Relaxed structures from a DFT study of a neutral As atom on Si's site in clean Si(001)-2×1, with its top two layers of Ge

They can include metastable forms and reference structures, such as a clean host or a free molecule. Learned potentials proposed many of the starting structures, and made any amorphous part.

A slab (AsGe32H32Si191, net moment 1 μB), relaxed in r2SCAN+rVV10 with the first 64 atoms held:
256
Lattice="15.3748 0 0 0 15.3748 0 0 0 32.5" pbc="T T F"
H 1.133 1.922 6
H 2.711 1.922 6
H 4.977 1.922 6
H 6.554 1.922 6
H 8.82 1.922 6
H 10.398 1.922 6
H 12.664 1.922 6
H 14.242 1.922 6
H 1.133 5.766 6
H 2.711 5.766 6
H 4.977 5.766 6
H 6.554 5.766 6
H 8.82 5.766 6
H 10.398 5.766 6
H 12.664 5.766 6
H 14.242 5.766 6
H 1.133 9.609 6
H 2.711 9.609 6
H 4.977 9.609 6
H 6.554 9.609 6
H 8.82 9.609 6
H 10.398 9.609 6
H 12.664 9.609 6
H 14.242 9.609 6
H 1.133 13.453 6
H 2.711 13.453 6
H 4.977 13.453 6
H 6.554 13.453 6
H 8.82 13.453 6
H 10.398 13.453 6
H 12.664 13.453 6
H 14.242 13.453 6
Si 0 1.922 6.968
Si 3.844 1.922 6.968
Si 7.687 1.922 6.968
Si 11.531 1.922 6.968
Si 0 5.766 6.968
Si 3.844 5.766 6.968
Si 7.687 5.766 6.968
Si 11.531 5.766 6.968
Si 0 9.609 6.968
Si 3.844 9.609 6.968
Si 7.687 9.609 6.968
Si 11.531 9.609 6.968
Si 0 13.453 6.968
Si 3.844 13.453 6.968
Si 7.687 13.453 6.968
Si 11.531 13.453 6.968
Si 0 0 8.327
Si 3.844 0 8.327
Si 7.687 0 8.327
Si 11.531 0 8.327
Si 0 3.844 8.327
Si 3.844 3.844 8.327
Si 7.687 3.844 8.327
Si 11.531 3.844 8.327
Si 0 7.687 8.327
Si 3.844 7.687 8.327
Si 7.687 7.687 8.327
Si 11.531 7.687 8.327
Si 0 11.531 8.327
Si 3.844 11.531 8.327
Si 7.687 11.531 8.327
Si 11.531 11.531 8.327
Si 1.922 0 9.682
Si 5.765 0 9.686
Si 9.609 0 9.681
Si 13.453 0 9.687
Si 1.922 3.841 9.682
Si 5.768 3.838 9.688
Si 9.607 3.838 9.683
Si 13.453 3.841 9.687
Si 1.922 7.687 9.683
Si 5.766 7.687 9.683
Si 9.608 7.687 9.678
Si 13.453 7.687 9.688
Si 1.922 11.534 9.682
Si 5.768 11.537 9.688
Si 9.607 11.537 9.683
Si 13.453 11.534 9.688
Si 1.92 1.921 11.039
Si 9.612 1.919 11.042
Si 13.454 1.921 11.049
Si 1.917 5.764 11.036
Si 5.747 5.769 11.044
Si 9.627 5.769 11.035
Si 13.457 5.764 11.045
Si 1.918 9.61 11.036
Si 5.747 9.605 11.044
Si 9.627 9.605 11.035
Si 13.457 9.61 11.046
Si 1.921 13.455 11.039
Si 9.612 13.456 11.042
Si 13.455 13.454 11.049
Si 5.762 1.919 11.052
Si 5.763 13.456 11.051
Si 0.006 1.92 12.404
Si 3.835 1.919 12.404
Si 7.693 1.918 12.4
Si 11.528 1.919 12.405
Si 7.692 5.711 12.371
Si 0.005 5.763 12.405
Si 3.829 5.756 12.407
Si 11.535 5.757 12.407
Si 0.006 9.611 12.405
Si 3.829 9.618 12.407
Si 11.535 9.618 12.408
Si 7.692 9.662 12.371
Si 0.006 13.455 12.404
Si 3.835 13.457 12.404
Si 7.693 13.457 12.399
Si 11.529 13.457 12.404
Si 3.824 7.687 13.749
Si 11.539 7.687 13.75
Si 0.011 0 13.765
Si 3.835 0.001 13.767
Si 7.698 0 13.771
Si 11.527 0.001 13.767
Si 0.006 3.841 13.764
Si 3.827 3.838 13.768
Si 7.693 3.829 13.785
Si 11.526 3.838 13.767
Si 0.011 7.686 13.76
As 7.697 7.686 13.766
Si 0.008 11.533 13.761
Si 3.828 11.538 13.766
Si 7.693 11.545 13.784
Si 11.526 11.538 13.767
Si 1.923 0.001 15.144
Si 5.765 0.001 15.108
Si 9.615 0.001 15.144
Si 13.458 0.001 15.108
Si 1.914 3.841 15.146
Si 5.754 3.835 15.111
Si 9.614 3.835 15.145
Si 13.454 3.841 15.11
Si 5.714 7.686 15.149
Si 13.461 7.686 15.115
Si 1.916 11.534 15.144
Si 5.755 11.54 15.11
Si 9.614 11.54 15.144
Si 13.457 11.534 15.106
Si 1.92 7.686 15.15
Si 9.668 7.686 15.184
Si 1.92 1.92 16.514
Si 5.766 1.916 16.469
Si 9.608 1.917 16.518
Si 13.452 1.921 16.463
Si 5.773 5.747 16.474
Si 9.602 5.747 16.522
Si 1.919 5.762 16.512
Si 13.453 5.761 16.462
Si 1.92 9.612 16.509
Si 5.773 9.627 16.47
Si 9.603 9.627 16.52
Si 13.456 9.613 16.456
Si 1.921 13.455 16.511
Si 5.766 13.46 16.467
Si 9.609 13.459 16.516
Si 13.455 13.454 16.459
Si 3.867 1.924 17.848
Si 11.558 1.924 17.848
Si 15.347 1.92 17.848
Si 3.864 5.765 17.85
Si 11.561 5.764 17.85
Si 3.865 9.605 17.846
Si 11.565 9.607 17.843
Si 15.349 9.607 17.846
Si 3.867 13.455 17.846
Si 7.662 13.462 17.85
Si 11.561 13.451 17.843
Si 15.349 13.456 17.845
Si 7.661 1.92 17.853
Si 7.661 5.767 17.864
Si 15.348 5.766 17.85
Si 7.662 9.603 17.86
Si 3.874 0.002 19.205
Si 7.644 0.003 19.221
Si 15.32 0 19.21
Si 3.903 3.842 19.215
Si 7.665 3.839 19.214
Si 11.574 3.842 19.215
Si 15.344 3.842 19.207
Si 3.875 7.686 19.207
Si 7.643 7.686 19.227
Si 11.553 7.69 19.2
Si 15.32 7.688 19.21
Si 3.897 11.531 19.204
Si 7.662 11.537 19.2
Si 11.578 11.531 19.204
Si 15.344 11.531 19.199
Si 11.554 15.372 19.198
Si 1.91 0.003 20.481
Si 9.608 0.013 20.498
Si 1.934 3.844 20.482
Si 9.619 3.845 20.501
Si 1.91 7.686 20.483
Si 9.608 7.676 20.503
Si 1.931 11.528 20.477
Si 9.618 11.531 20.482
Si 5.747 0.009 20.65
Si 13.426 0.002 20.638
Si 13.468 3.846 20.647
Si 13.427 7.684 20.64
Si 5.785 11.532 20.638
Si 13.468 11.529 20.641
Si 5.789 3.845 20.656
Si 5.746 7.68 20.654
Si 1.919 1.922 21.82
Si 9.587 1.928 21.837
Si 1.919 5.765 21.817
Si 9.588 5.759 21.84
Si 1.919 9.609 21.815
Si 9.608 9.612 21.816
Si 1.92 13.451 21.808
Si 9.609 13.453 21.812
Si 5.793 1.924 22.043
Si 13.421 1.918 22.025
Si 5.793 5.764 22.044
Si 13.422 5.769 22.027
Si 5.771 9.612 22.019
Si 13.435 9.606 22.022
Si 5.77 13.454 22.016
Si 13.433 13.454 22.018
Ge 0.04 1.786 23.346
Ge 0.044 5.893 23.344
Ge 3.785 13.326 23.348
Ge 0.049 13.582 23.343
Ge 7.77 1.861 23.38
Ge 3.794 2.067 23.356
Ge 11.45 2.091 23.378
Ge 3.792 5.63 23.352
Ge 11.452 5.596 23.382
Ge 7.771 5.822 23.383
Ge 0.047 9.468 23.352
Ge 7.745 9.465 23.361
Ge 3.787 9.746 23.354
Ge 11.458 9.729 23.369
Ge 11.458 13.33 23.368
Ge 7.746 13.591 23.356
Ge 2.866 0.011 24.183
Ge 10.524 0.021 24.184
Ge 0.962 3.839 24.194
Ge 2.867 7.685 24.185
Ge 10.523 7.665 24.189
Ge 0.969 11.526 24.184
Ge 8.659 11.529 24.186
Ge 8.47 3.84 24.61
Ge 8.168 0.02 25.022
Ge 3.328 3.849 25.045
Ge 0.503 7.678 25.035
Ge 8.167 7.663 25.027
Ge 3.332 11.537 25.037
Ge 11.02 11.53 25.047
Ge 0.501 15.371 25.029
Ge 11.001 3.842 25.098
